Relaxed point defects in LaSiI3Ca (P-3m1)

Each is one defect in a periodic cell, named by the atoms that it adds and removes. Nearby atoms may have rearranged, and its site needn't be the most stable one. Unless it was free, the lattice is the bulk crystal's, which may come from another functional.

One interstitial O atom (Ca8I24La8OSi8), relaxed in r2SCAN with the lattice free:
49
Lattice="4.3597 7.5512 0 0 -15.1024 0 0 30.2048 -26.916" pbc="T T T"
Si 0.018 20.176 -26.766
Si 2.182 23.924 -26.766
Si 4.346 35.278 -26.766
O 2.182 31.493 -25.211
La 0.075 15.175 -24.819
La 2.182 18.823 -24.819
La 2.182 26.459 -24.846
La 4.289 30.277 -24.819
I 2.182 21.425 -22.771
I 0.053 25.23 -22.654
I 4.311 25.23 -22.654
I 2.182 28.917 -22.654
I 0.001 12.616 -18.951
I 2.182 16.391 -18.951
I 0.004 20.167 -18.951
I 2.182 23.94 -18.951
Ca 0.002 7.581 -17.116
Ca 2.182 11.357 -17.119
Ca 0.002 15.132 -17.116
Ca 2.182 18.908 -17.116
I 0.001 2.547 -15.282
I 2.182 6.323 -15.28
I 0.003 10.099 -15.282
I 2.182 13.873 -15.282
I 0.002 5.064 -11.52
I 2.182 8.84 -11.52
I 0.003 12.615 -11.52
I 2.182 16.391 -11.521
Ca 0.002 0.03 -9.687
Ca 2.182 3.805 -9.687
Ca 0.002 7.581 -9.687
Ca 2.182 11.357 -9.686
I 0.002 -5.004 -7.85
I 2.182 -1.228 -7.85
I 0.003 2.547 -7.85
I 2.182 6.323 -7.853
I 0.025 -10.025 -4.127
I 2.182 -6.289 -4.127
I 2.182 1.289 -4.119
I 4.339 5.077 -4.127
La 0 -7.52 -1.972
La 2.182 -3.746 -2.023
La 0.005 0.031 -1.972
La 2.182 3.803 -1.972
Si 0.084 -4.957 -0.099
Si 4.281 -4.957 -0.099
Si 2.182 -1.322 -0.099
Si 2.182 -8.78 -0.046
Si 2.182 1.289 -0.016
